Relaxed surfaces of HoAl3 (R-3m)

Miller indices refer to the conventional cell with roughly a = 6.1 Å, c = 35.7 Å. A slab's termination, or an adsorbate's site, needn't be the most stable one. Unless it was free, the lattice is the bulk crystal's, which may come from another functional.

A (0001) slab (15 Al and 5 Ho atoms), relaxed in r2SCAN:
20
Lattice="6.0525 0 0 -3.0262 5.2416 0 0 0 24.8698" pbc="T T F"
Al 1.404 0.811 7.646
Al 4.648 0.811 7.646
Al 3.026 3.62 7.646
Ho 0 3.494 7.8
Ho 3.026 1.747 10.022
Al 0 1.562 10.071
Al -1.673 4.461 10.071
Al 1.673 4.461 10.071
Al 1.513 0.874 12.435
Al 4.539 0.874 12.435
Ho 0 3.494 12.435
Al 3.026 3.494 12.435
Ho 0 0 14.848
Al 3.026 0.185 14.799
Al 1.673 2.528 14.799
Al 4.379 2.528 14.799
Ho 0 3.494 17.07
Al 1.622 0.936 17.224
Al 4.431 0.936 17.224
Al 3.026 3.369 17.224

A (01-12) slab (45 Al and 15 Ho atoms), relaxed in r2SCAN with the first 20 atoms held:
60
Lattice="6.0525 0 0 0 12.3973 0 0 0 29.4219" pbc="T T F"
Ho 3.026 6.666 12.699
Al 1.488 4.128 12.879
Al 4.565 4.128 12.879
Al 0 6.634 12.878
Ho 0 1.531 13.012
Al 3.026 1.608 13.065
Al 1.67 11.436 13.284
Al 4.383 11.436 13.284
Al 1.513 8.704 14.208
Al 4.539 8.704 14.208
Al 1.357 5.971 15.132
Al 4.696 5.971 15.132
Al 0 3.402 15.351
Ho 3.026 3.479 15.405
Al 1.539 0.882 15.537
Al 4.514 0.882 15.537
Al 3.026 10.774 15.539
Ho 0 10.742 15.718
Al 0 7.965 16.723
Ho 3.026 7.965 16.723
Ho 0 8.153 7.584
Al 3.026 8.132 7.711
Al 1.592 5.644 7.83
Al 4.46 5.644 7.83
Al 0 2.912 7.982
Ho 3.026 3.023 8.015
Al 1.466 0.522 8.2
Al 4.586 0.522 8.2
Al 1.54 10.194 9.086
Al 4.512 10.194 9.086
Al 1.673 7.453 10.034
Al 4.379 7.453 10.034
Al 3.026 4.891 10.319
Ho 0 4.947 10.392
Al 1.47 2.341 10.504
Al 4.583 2.341 10.504
Al 0 12.238 10.457
Ho 3.026 12.205 10.733
Al 3.026 9.417 11.609
Ho 0 9.439 11.681
Ho 0 5.193 17.7
Al 1.555 2.658 17.935
Al 4.497 2.658 17.935
Ho 3.026 0.055 17.962
Al 3.026 5.15 17.968
Al 0 0.111 18.109
Al 1.363 9.969 18.378
Al 4.689 9.969 18.378
Al 1.503 7.245 19.252
Al 4.55 7.245 19.252
Al 1.651 4.428 20.236
Al 4.401 4.428 20.236
Al 3.026 1.945 20.389
Ho 0 1.986 20.426
Al 1.485 11.813 20.577
Al 4.567 11.813 20.577
Al 0 9.4 20.745
Ho 3.026 9.233 20.859
Al 3.026 6.319 21.508
Ho 0 6.519 21.728

A (02-27) slab (75 Al and 25 Ho atoms), relaxed in r2SCAN:
100
Lattice="6.0525 0 0 3.0262 26.7491 0 0 0 25.933" pbc="T T F"
Al 3.026 25.254 7.576
Al 1.436 11.402 7.848
Al 4.616 11.402 7.848
Ho 6.052 24.77 7.783
Al 6.052 13.827 8.105
Ho 3.026 13.893 8.145
Al 1.655 0.659 8.158
Al 4.398 0.659 8.158
Ho 3.026 22.095 8.238
Al 1.531 8.532 8.287
Al 4.521 8.532 8.287
Al 3.026 3.095 8.358
Al 4.477 16.488 8.437
Al 7.628 16.488 8.437
Ho 6.052 3.216 8.536
Al 1.617 5.748 8.543
Al 4.435 5.748 8.543
Ho 6.052 19.044 8.641
Al 6.052 21.977 8.602
Al 3.026 18.943 8.711
Al 6.052 10.329 9.968
Ho 3.026 10.27 10.213
Al 4.675 23.656 10.246
Al 7.43 23.656 10.246
Al 3.026 7.354 10.547
Al 1.469 12.791 10.459
Al 4.584 12.791 10.459
Ho 3.026 26.135 10.491
Al 6.052 26.2 10.455
Ho 6.052 7.358 10.636
Al 4.513 20.738 10.587
Al 7.592 20.738 10.587
Al 3.026 15.34 10.738
Al 1.526 1.934 10.774
Al 4.526 1.934 10.774
Ho 6.052 15.369 10.847
Al 4.392 17.899 10.945
Al 7.713 17.899 10.945
Ho 3.026 4.472 11.088
Al 6.052 4.393 11.265
Al 6.052 22.526 12.328
Ho 3.026 22.459 12.523
Al 1.654 9.03 12.558
Al 4.398 9.03 12.558
Ho 6.052 11.538 12.779
Al 3.026 11.598 12.848
Al 4.574 24.993 12.803
Al 7.531 24.993 12.803
Al 1.513 6.185 12.966
Al 4.539 6.185 12.966
Al 3.026 19.559 12.966
Ho 6.052 19.559 12.966
Al 6.052 0.771 13.085
Al 4.574 14.125 13.13
Al 7.531 14.125 13.13
Ho 3.026 0.831 13.154
Al 1.372 3.34 13.375
Al 4.681 3.34 13.375
Ho 3.026 16.659 13.41
Al 6.052 16.592 13.605
Al 3.026 7.977 14.668
Ho 6.052 7.897 14.845
Al 4.392 21.22 14.988
Al 7.713 21.22 14.988
Ho 6.052 23.749 15.086
Al 1.5 10.435 15.159
Al 4.553 10.435 15.159
Al 3.026 23.779 15.195
Ho 3.026 5.011 15.297
Al 4.513 18.381 15.346
Al 7.592 18.381 15.346
Al 6.052 5.016 15.386
Ho 3.026 12.983 15.442
Al 6.052 12.918 15.478
Al 4.584 26.327 15.474
Al 7.521 26.327 15.474
Ho 6.052 2.1 15.72
Al 4.675 15.462 15.687
Al 7.43 15.462 15.687
Al 3.026 2.04 15.965
Al 3.026 20.175 17.222
Al 6.052 17.141 17.331
Ho 6.052 20.075 17.292
Al 1.409 6.621 17.39
Al 4.644 6.621 17.39
Ho 3.026 9.154 17.397
Al 4.477 22.63 17.496
Al 7.628 22.63 17.496
Al 1.495 3.837 17.646
Al 4.557 3.837 17.646
Al 6.052 9.274 17.575
Ho 3.026 17.024 17.695
Al 1.372 11.71 17.775
Al 4.681 11.71 17.775
Ho 3.026 25.225 17.788
Al 6.052 25.291 17.828
Al 1.59 0.967 18.085
Al 4.463 0.967 18.085
Ho 6.052 14.348 18.15
Al 3.026 13.864 18.357

A (10-14) slab (45 Al and 15 Ho atoms), relaxed in r2SCAN with the first 20 atoms held:
60
Lattice="6.0525 0 0 0 13.7959 0 0 0 27.602" pbc="T T F"
Al 0 9.544 12.189
Ho 3.026 9.653 12.335
Ho 0 12.516 12.679
Al 3.026 12.608 12.659
Al 1.513 7.158 12.788
Al 4.539 7.158 12.788
Al 0 1.707 12.917
Ho 3.026 1.799 12.897
Ho 0 4.662 13.241
Al 3.026 4.771 13.387
Al 1.67 11.009 14.682
Al 4.383 11.009 14.682
Al 1.539 0.118 14.881
Al 4.514 0.118 14.881
Ho 0 8.485 15.048
Al 3.026 8.485 15.048
Al 1.539 3.057 15.215
Al 4.514 3.057 15.215
Al 1.67 5.961 15.413
Al 4.383 5.961 15.413
Al 3.026 6.679 7.662
Ho 0 7.112 7.75
Ho 3.026 9.814 8.091
Al 1.409 4.554 8.296
Al 4.644 4.554 8.296
Ho 0 12.944 8.322
Al 0 9.971 8.384
Ho 3.026 2.006 8.621
Al 0 2.176 8.662
Al 3.026 12.831 8.673
Al 1.385 8.336 10.138
Al 4.668 8.336 10.138
Al 1.49 11.254 10.356
Al 4.562 11.254 10.356
Al 0 5.827 10.483
Al 1.49 0.416 10.646
Al 4.563 0.416 10.646
Ho 3.026 5.822 10.618
Al 1.36 3.309 10.826
Al 4.693 3.309 10.826
Al 3.026 12.201 16.695
Ho 0 12.332 16.911
Ho 3.026 1.34 17.206
Al 0 1.474 17.277
Al 1.491 9.813 17.313
Al 4.561 9.813 17.313
Al 3.026 4.35 17.418
Ho 0 4.481 17.385
Ho 3.026 7.308 17.755
Al 0 7.428 18.049
Al 1.503 2.8 19.388
Al 4.549 2.8 19.388
Al 1.382 13.767 19.422
Al 4.671 13.767 19.422
Ho 3.026 11.209 19.491
Al 1.568 5.59 19.737
Al 4.485 5.59 19.737
Al 0 11.057 19.723
Al 1.458 8.687 20.017
Al 4.595 8.687 20.017
